Relaxed structures: amorphous SiO2/HfO2 with an oxide layer of 75% W and 25% Mg

Each slab has the added oxide between SiO2 below and HfO2 above. Learned potentials melted, quenched and relaxed it. DFT then relaxed only its middle, for up to 12 steps.

A slab (Hf24Mg2O116Si24W6), relaxed in r2SCAN:
172
Lattice="10.5 0 0 0 10.5 0 0 0 30" pbc="T T F"
O 4.05 3.231 5.197
O 6.595 4.036 5.27
O 1.349 4.02 5.449
O 7.47 6.649 5.46
O 6.12 1.372 5.606
O 5.039 7.69 5.615
O 3.249 5.728 5.68
Si 5.555 2.891 5.782
O 6.96 9.418 5.817
Si 2.902 4.169 5.93
O 9.084 4.483 5.868
Si 7.578 5.099 6.034
Si 6.583 7.89 6.096
O 8.576 0.774 6.288
Si 0.034 3.964 6.434
Si 3.808 7.034 6.444
Si 7.029 0.372 6.543
O 2.605 8.134 6.554
O 0.008 2.388 6.822
O 0.534 10.145 6.786
Si 9.966 0.881 7.098
O 5.448 2.96 7.388
Si 1.488 8.949 7.439
O 2.979 3.756 7.521
O 0.316 5.029 7.625
O 6.995 5.216 7.569
O 6.71 7.757 7.721
O 4.504 6.445 7.818
O 0.514 7.755 7.995
O 6.599 0.377 8.167
Si 4.164 3.02 8.345
Si 6.077 6.374 8.288
O 2.411 9.719 8.525
O 9.461 0.794 8.628
Si 0.559 6.25 8.636
O 3.743 1.508 8.753
O 1.341 1.511 9.344
O 1.986 5.941 9.342
Si 2.634 0.554 9.414
O 9.656 6.203 9.538
O 4.205 4.066 9.589
Si 6.805 0.565 9.803
O 6.679 6.247 9.758
Si 10.349 1.336 9.895
O 7.487 2.026 10.092
Si 3.191 5.224 10.159
Si 8.219 6.065 10.332
O 9.883 2.758 10.488
O 7.562 9.763 10.462
O 5.466 0.717 10.706
O 4.226 6.373 10.765
O 3.019 0.176 10.938
Si 8.375 3.003 11.045
O 8.119 4.58 10.959
O 10.363 0.25 11.058
O 8.197 7.262 11.396
O 2.686 4.762 11.623
Si 4.266 0.798 11.79
Si 7.797 8.768 11.756
O 3.87 2.285 12.343
O 8.188 2.608 12.595
W 4.037 5.907 12.597
O 1.09 9.178 12.646
Si 10.305 10.204 12.571
O 9.032 9.235 12.656
O 6.536 8.81 12.775
O 0.169 6.572 13.106
O 4.676 10.497 13.141
O 5.673 6.098 13.193
O 3.069 7.349 13.219
O 9.877 0.889 13.607
O 2.036 1.038 13.807
O 3.849 4.519 13.762
W 1.298 7.693 13.813
Si 6.055 9.966 13.806
O 7.182 0.616 13.943
Si 8.45 1.638 13.88
W 2.748 2.589 13.912
O 1.292 3.622 14.104
Mg 0.175 5.105 14.581
O 0.532 8.957 14.948
Mg 5.303 5.147 15.11
O 8.482 2.528 15.221
O 1.473 6.573 15.29
O 5.737 9.402 15.306
O 3.594 2.49 15.501
O 9.093 5.239 15.751
O 6.064 6.769 16.018
O 3.552 8.048 15.992
O 3.708 5.293 16.261
O 5.984 3.801 16.484
Si 0.1 9.195 16.48
W 5.206 8.148 16.627
O 9.259 8.174 16.569
O 10.407 0.26 16.682
Hf 7.977 3.768 16.704
Hf 3.936 3.581 17.269
Hf 2.472 6.532 17.31
W 9.35 6.486 17.377
O 1.226 8.488 17.438
O 0.457 5.725 17.476
O 2.151 2.571 17.897
O 7.934 5.52 17.904
O 6.437 8.984 17.901
Hf 0.386 1.741 17.984
O 9.299 3.028 18.079
O 4.331 7.392 18.236
O 2.811 4.877 18.449
O 3.363 10.26 18.844
O 8.48 10.431 18.921
O 9.499 7.227 19.044
O 0.613 0.129 19.163
O 4.5 3.195 19.213
Hf 1.831 9.061 19.357
O 2.079 7.06 19.469
W 6.944 9.619 19.555
O 6.089 0.667 19.884
O 7.279 3.486 19.893
O 0.509 2.426 19.95
Hf 2.255 3.598 19.95
Hf 9.255 3.543 20.339
O 0.641 4.847 20.346
O 5.721 5.817 20.255
Hf 4.144 6.96 20.346
O 5.59 8.663 20.4
Hf 4.207 0.173 20.517
Hf 9.704 10.471 20.578
Hf 5.6 3.954 20.652
Hf 10.429 6.662 20.715
O 0.387 8.738 20.819
O 8.161 9.064 20.949
O 3.164 1.828 21.019
O 3.171 8.894 21.028
O 8.725 1.703 21.098
O 3.3 5.142 21.056
O 8.781 5.421 21.07
O 4.476 0.058 22.67
O 9.725 0.059 22.663
O 4.474 3.555 22.671
O 9.723 3.556 22.665
O 4.471 7.053 22.664
O 9.721 7.054 22.659
O 1.946 0.058 22.864
O 7.194 0.054 22.861
O 1.944 3.556 22.865
O 7.193 3.553 22.863
O 1.94 7.056 22.854
O 7.191 7.055 22.853
Hf 8.309 1.805 23.148
Hf 3.057 5.307 23.148
Hf 8.307 5.305 23.142
Hf 3.057 8.805 23.146
Hf 8.307 8.804 23.14
Hf 3.06 1.807 23.155
Hf 0.469 7.055 24.245
Hf 5.721 7.053 24.248
Hf 0.471 0.054 24.251
Hf 5.722 0.052 24.255
Hf 0.469 3.555 24.253
Hf 5.721 3.554 24.256
O 4.423 1.808 24.634
O 9.672 1.807 24.625
O 4.422 5.308 24.626
O 9.67 5.31 24.621
O 4.424 8.803 24.62
O 9.673 8.806 24.616
O 1.614 1.806 24.678
O 6.866 1.802 24.674
O 1.613 5.308 24.672
O 6.865 5.306 24.67
O 1.615 8.802 24.67
O 6.867 8.801 24.67

A slab (Hf24Mg2O116Si24W6), relaxed in r2SCAN:
172
Lattice="10.5 0 0 0 10.5 0 0 0 30" pbc="T T F"
O 5.556 5.339 5.259
O 2.915 6.08 5.286
O 3.831 10.454 5.298
O 4.749 7.971 5.379
O 6.627 9.704 5.402
O 1.243 9.675 5.533
O 7.293 3.114 5.811
Si 4.431 6.442 5.764
O 9.223 9.119 5.801
Si 5.069 9.499 5.838
O 1.045 4.351 5.92
O 0.517 7.113 5.918
Si 2.395 0.167 6.096
O 1.891 1.73 6.151
O 9.864 2.401 6.222
Si 1.555 5.878 6.175
Si 6.113 4.17 6.257
Si 0.204 8.68 6.309
Si 7.862 9.688 6.479
Si 0.844 2.901 6.656
O 4.822 3.277 6.729
Si 8.362 2.306 6.788
O 8.015 0.734 6.967
O 4.457 6.346 7.378
O 5.171 9.845 7.437
O 6.718 4.893 7.596
O 2.683 10.059 7.583
O 7.599 8.615 7.694
O 1.917 5.953 7.756
O 0.293 8.938 7.916
Si 4.509 2.993 8.309
O 8.348 3.036 8.259
O 0.941 3.118 8.269
Si 3.371 5.82 8.441
Si 4.021 10.445 8.419
O 3.85 1.557 8.508
Si 7.117 3.914 8.84
O 3.652 4.265 8.858
O 5.883 2.925 9.149
Si 7.661 8.589 9.331
Si 0.227 8.912 9.544
O 3.576 6.845 9.647
Si 0.903 3.369 9.889
O 7.274 7.124 9.875
O 9.135 8.994 9.867
O 3.991 9.797 9.856
O 0.841 7.53 10.139
O 6.58 9.557 10.056
O 7.535 4.626 10.183
O 1.342 4.898 10.276
O 0.997 10.147 10.29
O 1.848 2.192 10.529
O 9.992 3.198 10.711
Si 6.955 5.93 10.908
Si 5.2 9.55 10.896
Si 1.224 6.294 11.112
O 5.369 5.788 11.203
Si 4.092 6.794 11.178
Si 1.417 0.832 11.333
O 4.767 8.188 11.658
O 5.239 0.254 11.93
O 2.656 6.5 11.913
O 0.127 1.209 12.25
Si 9.718 2.559 12.191
O 0.036 6.197 12.219
O 2.661 0.454 12.341
O 7.805 5.991 12.265
O 8.15 2.255 12.403
O 4.279 4.306 13.009
Si 9.134 6.555 12.959
O 8.888 8.107 13.21
W 4.193 0.858 13.418
O 10.143 3.535 13.441
O 5.722 1.936 13.57
Si 7.342 1.74 13.722
O 7.59 0.162 13.894
O 3.4 2.164 14.361
O 9.257 5.829 14.419
O 1.841 4.058 14.619
W 3.736 4.239 14.607
O 4.47 10.046 14.577
Hf 8.321 9.116 14.762
W 0.106 4.631 14.917
O 3.556 6.1 14.911
O 7.744 2.571 15.035
O 10.134 10.025 14.959
O 5.13 3.785 15.642
O 6.481 8.652 15.647
O 1.02 6.15 15.701
O 1.733 8.574 16.157
O 10.055 3.913 16.375
O 6.36 0.674 16.532
W 2.639 6.729 16.498
W 5.298 9.778 16.502
O 9.196 8.399 16.597
W 0.213 9.471 16.601
Hf 6.731 3.013 16.687
O 3.799 0.303 16.902
O 4.055 7.94 16.897
O 3.157 4.994 17.082
O 7.533 4.713 17.157
O 0.044 0.61 17.337
O 7.909 2.378 18.241
O 5.209 2.756 18.284
O 2.143 6.876 18.276
O 5.453 9.492 18.433
Hf 8.964 4.375 18.492
O 0.362 8.927 18.497
O 9.947 6.113 18.671
O 8.224 9.793 18.709
Hf 4.121 0.985 18.813
O 10.324 2.848 18.812
Mg 9.096 7.955 18.752
Hf 3.955 4.298 18.916
O 4.882 6.165 18.881
Hf 9.171 1.026 18.983
Hf 3.85 7.999 19.133
O 2.819 2.367 19.276
O 2.924 9.92 19.34
O 2.266 4.68 19.943
O 7.533 7.691 19.948
O 7.611 4.557 19.965
Hf 0.921 6.242 20.108
Hf 1.133 2.924 20.245
Hf 6.788 9.698 20.17
Mg 6.62 2.659 20.334
Hf 6.383 6.114 20.266
Hf 1.194 9.427 20.253
O 5.234 0.796 20.484
O 0.246 0.853 20.489
O 7.843 0.962 20.529
O 2.382 7.745 20.521
O 5.061 4.331 20.662
O 10.386 4.499 20.741
O 10.306 7.928 20.725
O 5.136 8.038 20.686
O 1.056 2.659 22.326
O 6.306 2.659 22.324
O 1.057 6.16 22.328
O 6.307 6.161 22.326
O 1.06 9.654 22.331
O 6.307 9.657 22.327
O 3.779 2.667 22.52
O 9.028 2.658 22.518
O 3.778 6.17 22.522
O 9.029 6.162 22.522
O 3.779 9.665 22.521
O 9.031 9.659 22.521
Hf 4.894 0.915 22.808
Hf 10.145 0.91 22.809
Hf 4.894 4.418 22.808
Hf 10.144 4.411 22.809
Hf 4.896 7.916 22.81
Hf 10.148 7.911 22.813
Hf 2.309 2.666 23.91
Hf 7.556 2.659 23.909
Hf 2.308 6.166 23.914
Hf 7.559 6.16 23.911
Hf 2.311 9.664 23.915
Hf 7.56 9.659 23.911
O 1.013 0.915 24.283
O 3.455 0.917 24.332
O 6.261 0.913 24.282
O 8.704 0.909 24.333
O 1.013 4.416 24.284
O 3.455 4.417 24.334
O 6.263 4.414 24.282
O 8.704 4.408 24.332
O 1.017 7.91 24.289
O 3.461 7.918 24.341
O 6.267 7.911 24.284
O 8.709 7.911 24.339

A slab (Hf24Mg2O116Si24W6), relaxed in r2SCAN:
172
Lattice="10.5 0 0 0 10.5 0 0 0 30" pbc="T T F"
O 7.792 6.409 5.261
O 9.318 0.576 5.375
O 6.5 4.325 5.414
O 5.131 6.697 5.369
O 0.735 9.336 5.399
O 4.4 3.028 5.451
O 9.634 3.344 5.545
O 1.735 3.892 5.636
O 7.236 1.981 5.7
O 2.828 7.731 5.658
Si 6.416 5.857 5.836
O 10.344 5.91 5.752
Si 8.843 1.992 6.035
Si 5.953 2.95 6.016
O 9.013 8.357 6.014
Si 9.833 9.723 6.111
Si 0.259 4.372 6.155
Si 9.035 6.769 6.216
Si 2.049 9.017 6.256
Si 3.193 3.701 6.364
O 2.794 10.474 6.364
Si 3.943 6.858 6.472
O 3.531 5.275 6.845
O 3.059 2.506 7.487
O 6.294 5.914 7.465
O 9.304 1.963 7.604
O 5.747 2.725 7.605
Si 2.815 0.906 7.716
O 4.352 7.884 7.708
O 1.593 8.544 7.739
O 9.842 10.011 7.711
O 0.318 4.396 7.783
O 8.743 6.346 7.789
Si 10.226 0.905 8.438
O 1.346 0.961 8.407
O 3.918 0.04 8.601
Si 7.461 5.685 8.567
O 7.516 4.09 8.884
O 1.16 6.483 8.947
Si 4.188 8.948 8.931
Si 6.381 2.904 9.08
Si 1.183 4.893 9.064
O 2.76 4.537 9.325
Si 1.533 7.99 9.272
O 7.025 1.504 9.636
O 5.556 8.867 9.725
O 7.248 6.75 9.798
O 9.586 0.807 9.916
O 2.986 8.385 9.866
O 5.153 3.429 9.984
O 0.286 4.388 10.321
Si 8.079 0.545 10.471
Si 3.894 4.324 10.495
Si 6.747 8.136 10.509
O 0.534 8.392 10.546
O 7.79 9.423 10.591
O 4.571 5.694 11.087
O 3.101 3.541 11.624
O 1.66 6.249 11.696
Si 0.447 5.096 11.76
Si 0.541 7.439 11.87
O 8.088 1.138 11.981
O 9.823 6.306 12.022
O 6.173 7.617 11.959
Si 5.073 6.492 12.42
O 7.909 3.739 12.86
O 0.779 4.015 12.871
O 5.718 2.09 13.028
Si 2.263 3.269 12.978
O 2.106 1.735 13.186
O 0.702 8.189 13.314
W 7.372 2.137 13.384
O 3.863 7.052 13.353
O 5.657 5.478 13.614
O 3.044 4.125 14.135
O 8.119 0.494 14.414
Mg 7.332 4.836 14.363
Mg 2.51 0.722 14.646
O 9.992 2.498 14.732
O 0.59 10.378 14.706
Hf 3.901 5.67 14.835
O 4.511 0.706 15.016
W 1.391 8.277 15.063
W 9.697 0.889 15.202
O 2.837 9.273 15.227
O 7.277 2.906 15.284
O 2.115 6.682 15.387
O 7.873 6.317 15.484
O 5.641 8.549 15.968
O 1.999 1.878 16.213
O 0.289 8.514 16.421
W 4.971 10.232 16.373
O 5.341 5.95 16.482
W 7.05 7.371 16.632
O 3.745 4.162 16.693
O 8.21 8.695 16.783
O 9.247 0.923 16.98
O 6.307 0.651 17.069
Hf 7.596 2.362 17.259
O 1.12 4.396 17.422
W 2.318 3.051 17.467
O 3.654 10.281 17.568
Si 4.916 4.838 17.659
O 6.168 3.819 18.018
O 8.737 3.719 18.126
O 7.185 6.704 18.252
Hf 9.764 9.168 18.32
O 3.665 2.429 18.58
O 1.072 2.419 18.814
O 9.718 7.294 18.864
O 4.555 7.987 18.929
O 1.329 8.702 18.88
O 4.215 5.337 18.995
O 7.545 1.736 19.241
Hf 10.421 4.186 19.239
Hf 3.163 9.289 19.336
O 7.918 9.214 19.378
O 10.121 0.086 19.751
Hf 7.356 3.911 19.902
O 1.216 5.459 19.961
O 5.353 0.171 20.165
O 8.878 5.229 20.228
Hf 7.946 7.108 20.273
Hf 7.266 0.215 20.443
O 2.657 0.37 20.431
O 6.386 5.562 20.442
Hf 4.678 6.722 20.42
Hf 0.803 7.266 20.358
Hf 4.189 1.862 20.48
Hf 0.841 1.397 20.551
O 9.862 2.882 20.804
O 2.76 7.897 20.9
O 5.956 2.861 20.969
O 6.191 8.034 21.01
O 2.523 2.812 21.052
O 9.581 8.035 21.113
O 0.842 1.559 22.613
O 4.339 1.56 22.613
O 7.84 1.561 22.615
O 0.842 6.811 22.605
O 4.343 6.811 22.605
O 7.844 6.811 22.607
O 0.842 4.086 22.803
O 4.339 4.086 22.8
O 7.841 4.087 22.802
O 0.842 9.338 22.803
O 4.347 9.339 22.802
O 7.845 9.34 22.799
Hf 2.59 2.969 23.095
Hf 6.089 2.971 23.092
Hf 9.59 2.971 23.094
Hf 2.594 8.223 23.085
Hf 6.095 8.223 23.086
Hf 9.592 8.222 23.088
Hf 0.842 0.306 24.197
Hf 4.344 0.306 24.196
Hf 7.844 0.307 24.196
Hf 0.843 5.558 24.19
Hf 4.341 5.559 24.188
Hf 7.842 5.559 24.19
O 2.59 1.599 24.571
O 6.087 1.603 24.569
O 9.594 1.601 24.569
O 2.592 4.409 24.62
O 6.09 4.413 24.614
O 9.591 4.411 24.617
O 2.591 6.851 24.558
O 6.092 6.854 24.56
O 9.595 6.852 24.562
O 2.595 9.657 24.616
O 6.097 9.66 24.618
O 9.59 9.658 24.621

A slab (Hf24Mg2O116Si24W6), relaxed in r2SCAN:
172
Lattice="10.5 0 0 0 10.5 0 0 0 30" pbc="T T F"
O 3.676 7.601 5.171
O 3.082 10.198 5.304
O 5.307 5.463 5.386
O 2.122 2.226 5.467
O 2.661 4.949 5.461
O 0.123 4.007 5.662
O 5.762 9.239 5.677
Si 3.829 6.07 5.768
Si 4.127 9.036 5.85
O 0.396 0.261 5.895
O 7.866 4.524 5.92
O 7.292 7.121 5.911
Si 1.979 0.696 6.043
O 8.884 2.026 6.02
Si 1.704 3.715 6.024
O 8.358 9.813 5.974
Si 9.169 3.607 6.345
Si 6.698 5.622 6.267
Si 7.172 8.71 6.343
Si 9.377 0.523 6.473
O 3.804 6.419 7.351
O 4.008 9.13 7.466
O 2.336 0.606 7.638
O 1.901 3.538 7.626
O 6.119 5.39 7.818
O 9.402 3.874 7.93
O 7.287 8.563 7.977
O 9.405 0.626 8.1
O 8.967 6.445 8.213
Si 4.685 5.792 8.542
Si 3.455 10.267 8.462
Si 9.754 5.168 8.835
O 0.86 5.498 8.887
Si 8.414 7.812 8.888
O 4.608 0.813 8.984
Si 2.013 4.333 9.015
O 3.581 4.737 9.169
O 9.617 8.847 9.191
Si 9.683 10.431 9.512
O 2.849 9.466 9.705
O 5.135 6.713 9.759
O 9.133 4.745 10.234
O 0.588 0.195 10.255
O 1.523 3.448 10.293
O 7.903 7.439 10.388
O 8.639 0.543 10.573
Si 4.899 1.186 10.577
O 6.403 1.564 10.925
O 4.076 2.512 11.065
Si 3.326 9.31 11.242
Si 4.773 6.68 11.345
O 4.582 10.327 11.422
O 3.58 7.749 11.48
Si 7.808 1.39 11.667
O 4.399 5.158 11.736
Si 8.971 4.384 11.782
Si 0.836 0.201 11.859
Si 1.18 3.286 11.87
O 8.283 2.921 11.959
Si 7.643 7.146 11.962
Si 4.03 3.674 12.226
O 6.05 7.194 12.158
O 2.176 9.893 12.206
O 0.903 1.755 12.284
O 10.473 4.225 12.377
O 8.244 5.687 12.402
O 2.463 3.716 12.748
O 10.221 9.962 12.739
O 8.258 8.285 12.942
O 7.822 0.45 13.017
Si 8.802 9.715 13.443
O 4.687 3.191 13.588
O 3.435 7.733 13.95
O 6.088 5.319 14.068
O 9.511 2.171 14.716
Mg 3.198 2.659 14.733
O 9.162 9.549 15.081
O 6.288 2.391 15.169
W 5.755 4.205 15.33
O 3.777 0.961 15.567
O 2.14 5.937 15.649
W 3.088 7.409 15.573
O 1.573 3.175 15.709
O 6.223 9.952 15.723
W 10.297 3.095 15.924
O 1.704 8.763 15.894
O 9.701 4.805 15.97
O 4.092 3.959 16.093
O 4.746 6.577 16.115
W 5.698 0.984 16.286
O 0.79 0.335 16.488
W 10.311 9.274 16.506
O 6.961 4.706 16.581
O 10.28 7.445 16.847
O 7.323 7.451 16.753
O 3.994 8.664 16.904
Mg 2.491 4.621 17.135
Hf 2.75 10.354 17.096
Hf 8.577 5.898 17.274
O 7.021 1.481 17.422
W 5.676 7.67 17.464
O 10.052 2.464 17.577
O 4.557 0.79 17.826
O 9.597 9.584 18.139
O 1.864 5.958 18.498
O 5.628 6.369 18.608
O 1.889 8.968 18.604
O 5.867 9.036 18.62
O 8.568 4.383 18.688
O 2.215 0.98 18.752
O 2.342 3.444 18.832
O 5.555 3.648 18.94
O 9.146 6.794 18.983
Hf 7.397 2.614 19.124
Hf 0.599 7.36 19.064
Hf 0.54 2.14 19.384
Hf 4.082 2.221 19.393
O 8.98 1.412 19.675
O 6.095 1.315 19.945
Hf 2.186 4.93 20.373
Hf 2.244 9.971 20.401
Hf 9.268 10.066 20.409
Hf 5.547 5.107 20.462
Hf 8.898 5.306 20.534
Hf 5.561 9.962 20.458
O 3.817 6.008 20.553
O 0.456 6.069 20.642
O 0.58 0.67 20.704
O 3.818 0.738 20.683
O 0.34 8.699 20.742
O 0.448 3.494 20.794
O 7.212 6.203 20.787
O 7.477 9.256 20.831
O 3.89 3.499 20.944
O 7.487 3.618 20.909
O 3.895 8.788 20.875
O 2.157 4.698 22.545
O 5.66 4.7 22.547
O 9.149 4.699 22.549
O 2.155 9.946 22.541
O 5.655 9.949 22.535
O 9.146 9.948 22.537
O 2.16 2.169 22.734
O 5.657 2.172 22.739
O 9.155 2.172 22.737
O 2.159 7.419 22.736
O 5.661 7.418 22.74
O 9.157 7.418 22.736
Hf 0.408 3.285 23.026
Hf 3.908 3.285 23.027
Hf 7.406 3.289 23.03
Hf 0.407 8.534 23.022
Hf 3.91 8.533 23.02
Hf 7.408 8.534 23.021
Hf 2.158 0.696 24.124
Hf 5.656 0.694 24.123
Hf 9.154 0.698 24.123
Hf 2.159 5.948 24.128
Hf 5.66 5.947 24.133
Hf 9.157 5.949 24.133
O 0.409 1.842 24.546
O 0.409 4.651 24.5
O 3.908 4.651 24.502
O 7.405 4.652 24.511
O 0.4 9.901 24.493
O 3.91 9.899 24.494
O 7.403 9.902 24.495
O 3.905 1.841 24.553
O 7.406 1.843 24.553
O 0.408 7.094 24.551
O 3.909 7.093 24.551
O 7.411 7.096 24.555

A slab (Hf24Mg2O116Si24W6), relaxed in r2SCAN:
172
Lattice="10.5 0 0 0 10.5 0 0 0 30" pbc="T T F"
O 2.317 4.683 5.115
O 4.77 3.497 5.309
O 10.159 4.002 5.278
O 4.715 6.122 5.386
O 7.372 3.883 5.668
Si 3.841 4.795 5.708
O 1.594 2.268 5.889
Si 1.159 3.825 5.904
O 6.919 7.622 5.92
O 6.469 1.469 6.141
Si 6.066 3.047 6.192
Si 8.874 3.632 6.229
O 2.811 0.039 6.262
O 8.157 9.908 6.262
Si 5.41 7.195 6.396
O 8.982 2.022 6.523
O 4.389 8.449 6.464
O 9.612 7.793 6.676
Si 7.846 0.887 6.819
Si 8.081 8.376 6.804
Si 2.26 1.358 7.038
Si 3.17 9.232 7.155
O 3.602 4.779 7.307
O 1.856 8.238 7.322
O 1.033 4.197 7.491
O 8.996 4.578 7.552
O 5.712 3.369 7.764
Si 0.318 7.854 7.797
O 3.384 2.216 7.85
O 5.585 6.609 7.911
O 1.217 0.791 8.141
Si 4.162 3.597 8.249
O 7.768 0.681 8.404
Si 10.361 4.846 8.405
O 7.567 8.204 8.363
O 3.718 9.927 8.531
O 0.245 6.421 8.571
O 10.392 9.069 8.773
Si 6.524 7.23 9.08
O 5.508 1.377 9.378
Si 0.628 10.375 9.354
Si 4.214 0.48 9.663
Si 7.127 1.317 9.74
O 3.865 4.048 9.781
O 7.696 2.85 9.859
O 10.038 4.165 9.875
O 7.009 5.998 9.981
O 10.139 0.87 10.142
O 5.948 8.3 10.111
O 3.014 1.384 10.255
O 1.584 9.682 10.519
Si 8.816 3.532 10.801
O 7.378 0.502 11.064
O 4.663 10.224 11.053
O 3.852 7.695 11.269
Si 3.916 4.304 11.389
Si 5.093 8.695 11.372
Si 6.818 5.522 11.523
Si 10.326 1.297 11.695
O 5.433 4.707 11.727
Si 2.671 1.682 11.81
O 8.134 4.646 11.755
O 1.164 2.204 11.88
O 2.837 5.46 11.917
O 9.231 2.439 11.964
O 3.622 2.925 12.223
Si 1.528 9.658 12.156
Mg 6.146 0.357 12.444
Si 3.004 7.004 12.44
O 0.089 10.391 12.534
O 6.688 6.739 12.573
O 2.666 0.26 12.661
O 1.79 8.111 12.691
O 5.678 8.962 12.872
O 5.997 1.832 13.672
O 3.998 6.935 13.751
O 9.152 5.566 14.213
W 5.8 7.308 14.218
O 7.723 8.01 14.779
O 6.238 5.831 15.046
O 0.522 2.303 15.246
O 8.224 2.792 15.174
Mg 9.848 3.919 15.222
W 6.659 2.028 15.291
W 8.745 6.631 15.536
O 5.432 8.424 15.627
O 1.101 4.839 15.721
O 6.841 0.351 15.895
O 10.267 7.448 15.897
O 1.053 10.214 15.875
O 5.514 2.982 16.281
W 1.21 1.462 16.619
O 3.038 1.307 16.687
O 8.9 5.111 16.709
O 2.148 7.218 16.856
Hf 6.937 9.043 16.882
W 1.973 5.464 17.099
O 7.514 7.101 17.154
Hf 0.713 8.826 17.179
O 9.063 9.352 17.174
O 3.569 4.671 17.282
O 1.012 2.76 17.905
O 0.302 0.508 18.122
Hf 5.178 3.68 18.221
O 5.475 9.436 18.232
Hf 3.845 0.29 18.29
O 2.458 9.327 18.326
O 7.981 0.816 18.422
O 7.239 3.529 18.415
Hf 7.787 5.472 18.393
O 1.021 5.383 18.605
O 5.731 5.572 18.843
O 5.278 1.741 18.859
W 9.083 9.935 19.022
O 0.101 8.725 19.197
O 7.707 8.838 19.41
O 2.839 1.676 19.459
O 9.003 5.964 19.768
Hf 0.803 1.877 19.889
Hf 7.888 2.137 20.033
O 9.564 3.201 19.995
O 4.166 3.886 20.092
O 3.924 7.559 20.181
Hf 2.158 8.807 20.291
Hf 5.737 8.974 20.271
O 4.048 10.192 20.331
O 9.473 0.603 20.397
Hf 0.18 5.258 20.452
Hf 4.762 5.818 20.616
Hf 4.522 1.915 20.748
O 1.416 0.079 20.885
O 6.459 0.329 20.88
O 6.438 3.237 20.923
O 1.353 3.618 20.887
O 1.285 6.986 20.871
O 6.318 7.08 20.923
O 8.123 1.847 22.498
O 2.871 1.854 22.491
O 2.869 5.355 22.495
O 8.12 5.352 22.498
O 2.865 8.863 22.493
O 8.117 8.851 22.497
O 0.345 1.854 22.686
O 5.597 1.853 22.691
O 0.344 5.355 22.686
O 5.596 5.354 22.692
O 0.341 8.856 22.686
O 5.592 8.854 22.689
Hf 1.461 0.105 22.975
Hf 6.71 0.103 22.982
Hf 1.462 3.605 22.976
Hf 6.712 3.603 22.984
Hf 1.458 7.107 22.977
Hf 6.709 7.105 22.983
Hf 4.124 1.852 24.076
Hf 9.379 1.851 24.078
Hf 4.125 5.353 24.079
Hf 9.376 5.352 24.079
Hf 4.121 8.855 24.077
Hf 9.374 8.853 24.079
O 2.832 0.11 24.448
O 2.833 3.606 24.448
O 2.829 7.109 24.448
O 0.025 0.104 24.502
O 5.272 0.101 24.504
O 8.083 0.102 24.455
O 0.025 3.602 24.499
O 5.273 3.603 24.505
O 8.085 3.605 24.454
O 0.023 7.104 24.502
O 5.27 7.104 24.505
O 8.083 7.105 24.453
